Relaxed structures from a DFT study of Ga on Si's site next to interstitial Co in Si (Fd-3m)

They can include metastable forms and reference structures, such as a clean host or a free molecule. Learned potentials proposed many of the starting structures, and made any amorphous part.

A periodic cell (CoGaSi255, net moment 2 μB), relaxed in HSE06:
257
Lattice="-10.8781 10.8781 10.8781 10.8781 -10.8781 10.8781 10.8781 10.8781 -10.8781" pbc="T T T"
Si 10.884 8.16 -8.156
Si 8.158 10.875 -8.159
Si 5.438 5.439 -5.439
Si 10.856 5.444 -5.417
Si 8.158 8.158 -5.442
Si 4.079 4.079 -4.079
Si 9.505 4.077 -4.066
Si 14.957 4.08 -4.08
Si 6.798 6.799 -4.08
Si 12.24 6.798 -4.078
Si 4.079 9.519 -4.078
Si 9.519 9.515 -4.08
Si 6.8 12.219 -4.098
Si 4.081 14.96 -4.073
Si 5.439 2.719 -2.719
Si 10.877 2.719 -2.717
Si 16.317 2.72 -2.72
Si 2.722 5.439 -2.717
Si 8.151 5.44 -2.712
Si 13.599 5.438 -2.719
Si 5.439 8.16 -2.72
Si 10.88 8.158 -2.719
Si 2.722 10.881 -2.716
Si 8.16 10.875 -2.722
Si 5.447 13.574 -2.743
Si 4.079 1.359 -1.359
Si 9.518 1.358 -1.358
Si 14.957 1.36 -1.36
Si 1.36 4.08 -1.359
Si 6.795 4.078 -1.356
Si 12.238 4.079 -1.359
Si 4.08 6.8 -1.359
Si 9.518 6.799 -1.359
Si 1.361 9.519 -1.358
Si 6.799 9.519 -1.36
Si 4.081 12.244 -1.357
Si 1.364 14.952 -1.365
Si 10.884 0.006 0.002
Si 16.317 0 0
Si 2.721 2.72 0
Si 8.158 2.718 0
Si 13.6 2.722 0
Si 0 5.439 0
Si 5.438 5.44 0.001
Si 10.878 5.439 0
Si 2.72 8.159 0.001
Si 8.159 8.16 0
Si 5.439 10.88 0
Si 2.71 13.596 0.008
Si 4.083 -1.356 1.355
Si 9.527 -1.355 1.356
Si 14.956 -1.36 1.359
Si 1.362 1.36 1.36
Si 6.797 1.359 1.36
Si 12.242 1.364 1.36
Si 17.676 1.359 1.36
Si -1.36 4.08 1.36
Si 4.081 4.08 1.358
Si 9.518 4.079 1.36
Si 14.958 4.08 1.361
Si 1.359 6.799 1.359
Si 6.798 6.8 1.359
Si 12.237 6.798 1.361
Si 4.079 9.519 1.359
Si 9.517 9.519 1.36
Si 1.354 12.229 1.356
Si 6.796 12.244 1.358
Si 4.052 14.934 1.387
Si -1.359 14.958 1.36
Si 1.356 17.672 1.355
Si -1.361 20.394 1.36
Si 10.879 -2.719 2.72
Si 2.717 -0.007 2.722
Si 8.168 0.007 2.717
Si 13.598 0.001 2.72
Si 0.002 2.72 2.719
Si 5.439 2.72 2.718
Si 10.881 2.722 2.72
Si 16.317 2.719 2.721
Si -2.72 5.438 2.721
Si 2.723 5.44 2.715
Si 8.156 5.439 2.716
Si 13.598 5.439 2.721
Si -0.002 8.158 2.72
Si 5.438 8.159 2.719
Si 10.876 8.159 2.719
Si 2.719 10.877 2.72
Si 8.154 10.881 2.717
Si -0.008 13.588 2.717
Si 5.431 13.596 2.729
Si 5.494 -2.676 2.763
Si 2.676 16.262 2.763
Si 4.083 -4.084 4.083
Si 9.527 -4.083 4.085
Si 14.956 -4.08 4.079
Si 1.356 -1.357 4.082
Si 12.239 -1.36 4.079
Si 17.675 -1.367 4.072
Si 6.821 -1.315 4.125
Si -1.36 1.359 4.076
Si 4.079 1.36 4.077
Si 9.523 1.365 4.082
Si 14.957 1.36 4.08
Si -4.08 4.079 4.081
Si 1.367 4.08 4.072
Si 6.798 4.08 4.079
Si 12.239 4.08 4.081
Si -1.361 6.799 4.081
Si 4.079 6.8 4.079
Si 9.514 6.799 4.075
Si -4.081 9.517 4.081
Si 1.36 9.517 4.079
Si 6.797 9.52 4.078
Si -1.365 12.233 4.082
Si 4.082 12.229 4.084
Si 1.314 14.935 4.124
Si -4.08 14.957 4.079
Si -1.361 17.676 4.077
Si 10.884 -5.438 5.445
Si 2.717 -2.718 5.433
Si 8.168 -2.723 5.447
Si 13.598 -2.719 5.441
Si -0.003 0.002 5.441
Si 10.881 0 5.44
Si 16.317 -0.012 5.428
Si -2.718 2.717 5.436
Si 2.72 2.719 5.437
Si 8.159 2.722 5.44
Si 13.6 2.723 5.443
Si -5.439 5.439 5.441
Si 0.011 5.439 5.428
Si 5.439 5.439 5.439
Si 10.872 5.441 5.433
Si -2.724 8.156 5.443
Si 2.719 8.158 5.441
Si 8.155 8.158 5.436
Si -0.001 10.875 5.44
Si 5.437 10.872 5.445
Si -2.723 13.597 5.44
Si 2.722 13.588 5.447
Si 5.433 0.021 5.461
Si 9.518 -6.798 6.798
Si 6.797 -4.08 6.798
Si 12.242 -4.079 6.803
Si 4.079 -1.363 6.8
Si 9.523 -1.358 6.804
Si 1.363 1.359 6.798
Si 6.801 1.373 6.812
Si 12.24 1.36 6.799
Si -1.342 4.078 6.78
Si 4.079 4.08 6.799
Si 9.519 4.08 6.798
Si -4.083 6.796 6.805
Si 1.358 6.799 6.8
Si 6.799 6.799 6.799
Si 12.232 6.795 6.79
Si -1.36 9.515 6.799
Si 4.079 9.514 6.803
Si 9.513 9.52 6.794
Si -4.081 12.237 6.798
Si 1.357 12.233 6.804
Si 6.797 12.237 6.798
Si -2.697 5.43 8.136
Si 10.87 8.155 8.149
Si 10.877 -8.156 8.158
Si 8.158 -5.44 8.158
Si 5.439 -2.721 8.159
Si 10.881 -2.72 8.162
Si 2.72 -0.003 8.159
Si 8.159 0.001 8.161
Si 0.003 2.717 8.156
Si 5.437 2.727 8.166
Si 10.877 2.718 8.157
Si 2.718 5.438 8.158
Si 8.159 5.439 8.159
Si 13.588 5.446 8.157
Si -5.447 8.168 8.157
Si -0.004 8.156 8.162
Si 5.438 8.155 8.161
Si -2.718 10.878 8.157
Si 2.719 10.875 8.162
Si 8.155 10.879 8.158
Si 9.505 -9.506 9.516
Si 6.795 -6.795 9.518
Si 4.081 -4.081 9.519
Si 9.518 -4.079 9.518
Si 1.367 -1.367 9.52
Si 6.798 -1.36 9.519
Si -1.342 1.341 9.517
Si 4.079 1.359 9.519
Si 9.519 1.359 9.52
Si -4.012 4.011 9.451
Si 1.358 4.079 9.518
Si 6.799 4.083 9.522
Si -6.827 6.826 9.495
Si -1.367 6.796 9.521
Si 4.078 6.797 9.519
Si 9.519 6.798 9.52
Si -4.075 9.514 9.513
Si 1.358 9.517 9.52
Si 6.798 9.518 9.519
Ga -5.365 5.366 10.804
Si -8.202 8.201 10.823
Si 10.856 -10.857 10.883
Si 8.151 -8.152 10.88
Si 5.438 -5.439 10.88
Si 2.723 -2.724 10.88
Si 8.156 -2.723 10.878
Si 0.011 -0.012 10.878
Si 5.439 0 10.878
Si 10.872 -0.007 10.88
Si -2.697 2.696 10.87
Si 2.718 2.719 10.878
Si 8.159 2.72 10.878
Si -0.002 5.439 10.878
Si 5.437 5.439 10.879
Si 10.883 5.43 10.87
Si -2.718 8.168 10.886
Si 2.718 8.158 10.879
Si 8.158 8.157 10.878
Si -5.431 10.873 10.869
Si 6.798 -4.081 12.239
Si 4.079 -1.36 12.239
Si 9.514 -1.364 12.238
Si 1.358 1.36 12.238
Si 6.799 1.36 12.238
Si -1.367 4.082 12.236
Si 4.078 4.08 12.237
Co -6.773 6.772 12.212
Si 1.358 6.798 12.238
Si 6.797 6.797 12.236
Si -4.056 6.826 12.265
Si 5.438 -2.72 13.599
Si 2.719 0.001 13.597
Si 8.155 -0.004 13.598
Si -0.004 2.723 13.595
Si 5.438 2.722 13.595
Si -2.718 5.447 13.607
Si 2.718 5.439 13.597
Si 8.158 5.438 13.596
Si 5.437 8.154 13.594
Si 4.079 -4.08 14.959
Si 1.36 -1.36 14.956
Si -1.361 1.36 14.955
Si 4.079 1.364 14.953
Si -4.075 4.074 14.953
Si 1.358 4.08 14.956
Si 2.719 -2.719 16.316
Si -0.001 0 16.315
Si 5.437 0.006 16.311
Si -2.718 2.718 16.318
Si 2.719 2.722 16.314
Si -5.431 5.43 16.312
Si 4.083 -1.355 17.668
Si 1.357 1.364 17.672
Si 2.722 0.007 19.027
Si 1.314 -1.315 20.374

A periodic cell (CoGaSi255, net moment 2 μB), relaxed in DD-r2SCAN (8.5% exact exchange):
257
Lattice="-10.8755 10.8755 10.8755 10.8755 -10.8755 10.8755 10.8755 10.8755 -10.8755" pbc="T T T"
Si 10.883 8.158 -8.155
Si 8.156 10.872 -8.157
Si 5.437 5.437 -5.438
Si 10.855 5.442 -5.418
Si 8.156 8.156 -5.441
Si 4.078 4.077 -4.078
Si 9.504 4.076 -4.066
Si 14.954 4.079 -4.08
Si 6.797 6.797 -4.079
Si 12.237 6.797 -4.078
Si 4.078 9.517 -4.078
Si 9.516 9.513 -4.079
Si 6.798 12.218 -4.095
Si 4.08 14.956 -4.072
Si 5.438 2.718 -2.718
Si 10.874 2.718 -2.716
Si 16.313 2.719 -2.72
Si 2.721 5.438 -2.717
Si 8.15 5.439 -2.712
Si 13.596 5.437 -2.719
Si 5.438 8.158 -2.719
Si 10.878 8.156 -2.719
Si 2.721 10.879 -2.715
Si 8.158 10.872 -2.721
Si 5.446 13.574 -2.739
Si 4.078 1.358 -1.358
Si 9.516 1.358 -1.358
Si 14.953 1.36 -1.36
Si 1.36 4.078 -1.359
Si 6.793 4.077 -1.356
Si 12.235 4.078 -1.359
Si 4.079 6.798 -1.359
Si 9.516 6.797 -1.359
Si 1.36 9.517 -1.358
Si 6.797 9.517 -1.36
Si 4.08 12.241 -1.357
Si 10.88 0.005 0.002
Si 16.313 0 0
Si 2.72 2.719 0
Si 8.156 2.718 0
Si 13.597 2.721 0
Si 0 5.438 0
Si 5.437 5.439 0.001
Si 10.875 5.437 0
Si 2.719 8.157 0
Si 8.157 8.158 -0.001
Si 5.437 10.878 0
Si 2.711 13.594 0.007
Si 9.523 -1.356 1.356
Si 14.953 -1.36 1.359
Si 1.362 1.359 1.359
Si 6.795 1.358 1.359
Si 12.238 1.363 1.359
Si 17.672 1.359 1.36
Si -1.359 4.078 1.36
Si 4.079 4.079 1.358
Si 9.515 4.077 1.359
Si 14.955 4.079 1.361
Si 1.359 6.798 1.359
Si 6.796 6.798 1.358
Si 12.235 6.796 1.36
Si 4.079 9.517 1.359
Si 9.515 9.517 1.36
Si 1.355 12.228 1.356
Si 6.794 12.241 1.357
Si 4.053 14.935 1.384
Si -1.358 14.955 1.359
Si 1.359 17.668 1.355
Si -1.36 20.388 1.359
Si 10.875 -2.719 2.719
Si 2.717 -0.008 2.721
Si 8.164 0.006 2.716
Si 13.594 0.001 2.719
Si 0.003 2.718 2.719
Si 5.438 2.719 2.717
Si 10.878 2.721 2.719
Si 16.313 2.718 2.72
Si -2.719 5.437 2.72
Si 2.722 5.439 2.715
Si 8.154 5.438 2.716
Si 13.595 5.438 2.72
Si -0.002 8.156 2.719
Si 5.437 8.157 2.718
Si 10.874 8.157 2.718
Si 2.718 10.875 2.719
Si 8.153 10.879 2.717
Si -0.007 13.586 2.716
Si 5.431 13.594 2.727
Si -2.719 16.313 2.717
Si 5.489 -2.682 2.756
Si 2.681 16.262 2.756
Si 9.523 -4.082 4.082
Si 14.953 -4.079 4.078
Si 1.356 -1.357 4.081
Si 12.235 -1.36 4.078
Si 17.671 -1.366 4.072
Si 6.815 -1.319 4.119
Si -1.359 1.359 4.075
Si 4.078 1.359 4.075
Si 9.52 1.363 4.08
Si 14.953 1.36 4.079
Si -4.079 4.078 4.08
Si 1.365 4.079 4.072
Si 6.797 4.078 4.078
Si 12.236 4.079 4.08
Si -1.36 6.797 4.079
Si 4.079 6.798 4.078
Si 9.512 6.797 4.075
Si -4.08 9.515 4.08
Si 1.36 9.515 4.078
Si 6.796 9.517 4.077
Si -1.364 12.231 4.08
Si 4.081 12.228 4.082
Si 1.318 14.935 4.119
Si -4.079 14.954 4.078
Si -1.36 17.672 4.075
Si 10.88 -5.436 5.443
Si 2.717 -2.717 5.43
Si 8.164 -2.722 5.444
Si 13.594 -2.719 5.439
Si -0.003 0.002 5.44
Si 10.878 0 5.438
Si 16.313 -0.01 5.428
Si -2.717 2.716 5.435
Si 2.719 2.718 5.435
Si 8.157 2.721 5.438
Si 13.596 2.722 5.441
Si -5.438 5.437 5.44
Si 0.01 5.438 5.428
Si 5.438 5.438 5.438
Si 10.87 5.439 5.432
Si -2.723 8.154 5.441
Si 2.718 8.156 5.439
Si 8.154 8.156 5.435
Si -0.001 10.873 5.438
Si 5.436 10.87 5.443
Si -2.722 13.594 5.438
Si 2.721 13.586 5.444
Si 5.433 0.02 5.458
Si 9.516 -6.796 6.796
Si 6.795 -4.079 6.796
Si 12.238 -4.079 6.801
Si 4.078 -1.363 6.797
Si 9.52 -1.358 6.801
Si 1.362 1.359 6.797
Si 6.799 1.371 6.809
Si 12.237 1.359 6.797
Si -1.343 4.077 6.781
Si 4.078 4.078 6.797
Si 9.517 4.079 6.797
Si -4.081 6.795 6.804
Si 1.358 6.797 6.798
Si 6.797 6.797 6.798
Si 12.231 6.793 6.79
Si -1.36 9.513 6.797
Si 4.078 9.512 6.801
Si 9.512 9.518 6.793
Si -4.08 12.234 6.797
Si 1.357 12.231 6.801
Si 6.796 12.234 6.796
Si -2.699 5.429 8.137
Si 10.869 8.154 8.149
Si 10.874 -8.154 8.156
Si 8.156 -5.438 8.156
Si 5.438 -2.721 8.157
Si 10.878 -2.719 8.159
Si 2.719 -0.003 8.156
Si 8.157 0 8.159
Si 0.003 2.717 8.155
Si 5.436 2.725 8.163
Si 10.874 2.716 8.155
Si 2.717 5.437 8.156
Si 8.157 5.437 8.157
Si 13.586 5.444 8.157
Si -5.445 8.164 8.157
Si -0.004 8.154 8.16
Si 5.437 8.154 8.159
Si -2.717 10.876 8.155
Si 2.718 10.872 8.159
Si 8.154 10.876 8.156
Si 9.504 -9.504 9.514
Si 6.793 -6.794 9.516
Si 4.079 -4.08 9.517
Si 9.515 -4.079 9.515
Si 1.365 -1.366 9.517
Si 6.797 -1.36 9.516
Si -1.343 1.343 9.515
Si 4.078 1.359 9.516
Si 9.517 1.359 9.517
Si -4.021 4.02 9.458
Si 1.358 4.078 9.516
Si 6.797 4.082 9.52
Si 12.238 4.072 9.51
Si -6.822 6.821 9.497
Si -1.366 6.795 9.518
Si 4.077 6.796 9.517
Si 9.517 6.797 9.517
Si -4.073 9.512 9.51
Si 1.358 9.515 9.517
Si 6.797 9.515 9.516
Ga -5.371 5.371 10.809
Si -8.194 8.194 10.824
Si 10.855 -10.856 10.88
Si 8.15 -8.15 10.877
Si 5.437 -5.437 10.877
Si 2.722 -2.723 10.877
Si 8.154 -2.722 10.876
Si 0.01 -0.01 10.876
Si 5.438 0 10.876
Si 10.87 -0.006 10.877
Si -2.699 2.699 10.867
Si 2.717 2.718 10.875
Si 8.157 2.719 10.875
Si -0.003 5.437 10.875
Si 5.436 5.438 10.876
Si 10.881 5.429 10.867
Si -2.719 8.164 10.882
Si 2.717 8.156 10.876
Si 8.156 8.155 10.875
Si -5.43 10.869 10.867
Si 6.796 -4.08 12.236
Si 4.079 -1.36 12.236
Si 9.512 -1.363 12.235
Si 1.358 1.36 12.235
Si 6.797 1.36 12.235
Si -1.366 4.08 12.233
Si 4.077 4.079 12.234
Co -6.775 6.775 12.213
Si 1.358 6.796 12.234
Si 6.796 6.796 12.234
Si -6.793 9.516 12.23
Si -4.06 6.821 12.259
Si 5.437 -2.72 13.595
Si 2.718 0.001 13.594
Si 8.154 -0.003 13.594
Si -0.004 2.722 13.592
Si 5.437 2.721 13.592
Si -2.719 5.444 13.602
Si 2.717 5.438 13.594
Si 5.436 8.153 13.591
Si 4.079 -4.079 14.955
Si 1.36 -1.36 14.953
Si -1.36 1.359 14.951
Si 4.078 1.363 14.95
Si -4.073 4.073 14.95
Si 1.358 4.079 14.953
Si -6.793 6.792 14.954
Si 2.718 -2.719 16.313
Si -0.001 0 16.311
Si 5.436 0.005 16.308
Si -2.717 2.717 16.314
Si 2.718 2.721 16.31
Si -5.43 5.429 16.307
Si 4.081 -1.356 17.666
Si 1.357 1.363 17.669
Si 2.721 0.006 19.024
Si 1.318 -1.319 20.373

A periodic cell (CoGaSi255, net moment 2 μB), relaxed in r2SCAN:
257
Lattice="-10.8885 10.8885 10.8885 10.8885 -10.8885 10.8885 10.8885 10.8885 -10.8885" pbc="T T T"
Si 10.898 8.167 -8.165
Si 8.167 10.885 -8.167
Si 5.444 5.444 -5.444
Si 10.868 5.449 -5.425
Si 8.167 8.166 -5.447
Si 4.083 4.082 -4.083
Si 9.515 4.081 -4.071
Si 14.972 4.085 -4.085
Si 6.805 6.805 -4.084
Si 12.253 6.805 -4.084
Si 4.082 9.528 -4.082
Si 9.528 9.524 -4.084
Si 6.807 12.233 -4.099
Si 4.085 14.974 -4.076
Si 5.444 2.72 -2.721
Si 10.888 2.722 -2.72
Si 16.333 2.723 -2.723
Si 2.724 5.444 -2.72
Si 8.159 5.445 -2.715
Si 13.612 5.444 -2.722
Si 5.445 8.167 -2.723
Si 10.891 8.166 -2.723
Si 2.724 10.892 -2.718
Si 8.168 10.885 -2.724
Si 5.453 13.591 -2.742
Si 4.083 1.359 -1.359
Si 9.528 1.36 -1.36
Si 14.971 1.361 -1.362
Si 1.361 4.083 -1.361
Si 6.801 4.082 -1.357
Si 12.25 4.083 -1.361
Si 4.084 6.806 -1.361
Si 9.528 6.805 -1.361
Si 1.362 9.529 -1.36
Si 6.805 9.529 -1.361
Si 4.085 12.256 -1.358
Si 10.892 0.004 0.002
Si 16.332 0 0
Si 2.724 2.722 0
Si 8.165 2.72 0
Si 13.613 2.724 0
Si 0 5.444 0
Si 5.443 5.445 0.001
Si 10.888 5.444 0
Si 2.722 8.167 0
Si 8.167 8.167 -0.001
Si 5.444 10.891 0
Si 2.715 13.613 0.006
Si 0.008 16.324 -0.008
Si 9.532 -1.359 1.358
Si 14.97 -1.361 1.36
Si 1.364 1.36 1.361
Si 6.803 1.358 1.361
Si 12.252 1.364 1.361
Si 17.693 1.36 1.361
Si -1.361 4.083 1.361
Si 4.084 4.084 1.36
Si 9.526 4.082 1.361
Si 14.972 4.083 1.362
Si 1.361 6.806 1.36
Si 6.805 6.806 1.36
Si 12.249 6.804 1.362
Si 4.084 9.528 1.36
Si 9.526 9.528 1.362
Si 1.358 12.244 1.358
Si 6.802 12.256 1.359
Si -1.359 14.973 1.361
Si 4.057 14.959 1.387
Si 1.365 17.689 1.356
Si -1.361 20.412 1.361
Si 10.888 -2.723 2.722
Si 2.72 -0.01 2.723
Si 8.173 0.005 2.719
Si 13.61 0.001 2.723
Si 0.003 2.721 2.722
Si 5.444 2.722 2.72
Si 10.891 2.724 2.722
Si 16.333 2.721 2.724
Si -2.722 5.443 2.724
Si 2.725 5.445 2.719
Si 8.164 5.444 2.72
Si 13.611 5.444 2.723
Si -0.001 8.166 2.723
Si 5.444 8.167 2.722
Si 10.887 8.167 2.722
Si 2.722 10.889 2.722
Si 8.162 10.892 2.72
Si -0.006 13.604 2.72
Si 5.438 13.613 2.729
Si -2.722 16.332 2.72
Si 5.492 -2.687 2.757
Si 2.687 16.285 2.757
Si 9.532 -4.087 4.086
Si 14.97 -4.084 4.083
Si 1.357 -1.358 4.086
Si 12.249 -1.362 4.082
Si 17.692 -1.367 4.077
Si 6.821 -1.322 4.122
Si -1.361 1.36 4.08
Si 4.083 1.36 4.08
Si 9.53 1.364 4.085
Si 14.971 1.362 4.084
Si -4.083 4.083 4.085
Si 1.367 4.084 4.077
Si 6.805 4.083 4.082
Si 12.25 4.084 4.085
Si -1.362 6.806 4.084
Si 4.083 6.806 4.083
Si 9.524 6.805 4.08
Si -4.084 9.526 4.085
Si 1.362 9.527 4.082
Si 6.804 9.529 4.082
Si -1.365 12.246 4.085
Si 4.086 12.244 4.086
Si -4.083 14.972 4.083
Si 1.322 14.956 4.122
Si -1.361 17.694 4.08
Si 10.892 -5.443 5.448
Si 2.72 -2.721 5.434
Si 8.173 -2.725 5.45
Si 13.61 -2.722 5.445
Si -0.003 0.002 5.447
Si 10.89 0 5.444
Si 16.332 -0.01 5.435
Si -2.72 2.72 5.441
Si 2.722 2.721 5.441
Si 8.166 2.724 5.445
Si 13.612 2.726 5.448
Si -5.445 5.444 5.447
Si 0.009 5.444 5.435
Si 5.444 5.444 5.444
Si 10.884 5.446 5.44
Si -2.726 8.164 5.448
Si 2.721 8.166 5.445
Si 8.164 8.166 5.442
Si 0 10.886 5.444
Si 5.442 10.884 5.448
Si -2.725 13.61 5.445
Si 2.724 13.604 5.45
Si 5.439 0.019 5.464
Si 9.528 -6.804 6.805
Si 6.803 -4.084 6.803
Si 12.252 -4.083 6.808
Si 4.083 -1.365 6.805
Si 9.53 -1.359 6.809
Si 1.364 1.36 6.805
Si 6.807 1.373 6.817
Si 12.251 1.36 6.805
Si -1.345 4.081 6.789
Si 4.083 4.083 6.804
Si 9.528 4.084 6.805
Si -4.086 6.803 6.812
Si 1.36 6.806 6.806
Si 6.806 6.805 6.806
Si 12.247 6.802 6.8
Si -6.802 9.53 6.8
Si -1.361 9.525 6.805
Si 4.083 9.524 6.808
Si 9.524 9.529 6.802
Si -4.085 12.249 6.805
Si 1.359 12.246 6.809
Si 6.804 12.249 6.805
Si -2.703 5.435 8.147
Si 10.888 -8.164 8.166
Si 8.165 -5.445 8.165
Si 5.444 -2.724 8.166
Si 10.891 -2.722 8.169
Si 2.722 -0.004 8.166
Si 8.166 0 8.169
Si 0.003 2.72 8.164
Si 5.443 2.728 8.173
Si 10.887 2.719 8.164
Si 2.72 5.443 8.166
Si 8.167 5.444 8.167
Si 13.604 5.45 8.169
Si -5.451 8.173 8.169
Si -0.004 8.164 8.17
Si 5.444 8.164 8.168
Si 10.883 8.164 8.16
Si -2.72 10.889 8.164
Si 2.722 10.886 8.169
Si 8.164 10.889 8.166
Si 9.515 -9.516 9.525
Si 6.801 -6.802 9.527
Si 4.084 -4.085 9.528
Si 9.526 -4.083 9.527
Si 1.367 -1.367 9.529
Si 6.804 -1.362 9.527
Si -1.345 1.345 9.526
Si 4.083 1.36 9.527
Si 9.528 1.36 9.529
Si -4.027 4.026 9.471
Si 1.359 4.083 9.527
Si 6.806 4.087 9.531
Si 12.252 4.077 9.521
Si -6.832 6.831 9.514
Si -1.368 6.803 9.53
Si 4.082 6.804 9.528
Si 9.529 6.805 9.529
Si -4.077 9.524 9.521
Si 1.359 9.526 9.528
Si 6.805 9.526 9.528
Ga -5.379 5.378 10.823
Si -8.202 8.201 10.841
Si 10.868 -10.869 10.893
Si 8.159 -8.16 10.89
Si 5.443 -5.444 10.89
Si 2.725 -2.726 10.89
Si 8.164 -2.725 10.888
Si 0.009 -0.01 10.889
Si 5.444 0 10.889
Si 10.884 -0.005 10.89
Si -2.703 2.702 10.88
Si 2.72 2.721 10.888
Si 8.167 2.723 10.888
Si -0.003 5.444 10.888
Si 5.443 5.445 10.889
Si -2.725 8.173 10.895
Si 2.721 8.166 10.889
Si 8.166 8.164 10.888
Si -5.436 10.88 10.88
Si 9.524 -1.364 12.25
Si 6.806 1.361 12.25
Si -1.368 4.086 12.247
Si 4.082 4.083 12.248
Co -6.783 6.782 12.226
Si 1.359 6.804 12.249
Si 6.804 6.804 12.248
Si -6.801 9.523 12.245
Si 6.805 -4.085 12.251
Si 4.083 -1.361 12.25
Si 1.359 1.362 12.25
Si -4.071 6.831 12.275
Si 5.444 -2.723 13.612
Si 2.721 0.001 13.61
Si 8.164 -0.003 13.611
Si -0.004 2.726 13.608
Si 5.444 2.724 13.608
Si 2.721 5.444 13.61
Si -2.725 5.45 13.617
Si 5.443 8.163 13.607
Si 4.083 -4.084 14.973
Si 1.361 -1.362 14.971
Si -1.361 1.361 14.969
Si 4.083 1.364 14.969
Si -4.077 4.077 14.969
Si 1.359 4.084 14.971
Si -6.801 6.8 14.968
Si 2.722 -2.723 16.333
Si 0 0 16.331
Si 5.442 0.004 16.328
Si -2.72 2.719 16.334
Si 2.722 2.724 16.33
Si -5.436 5.436 16.325
Si 1.359 1.364 17.69
Si 2.724 0.005 19.048
Si 1.322 -1.322 20.4
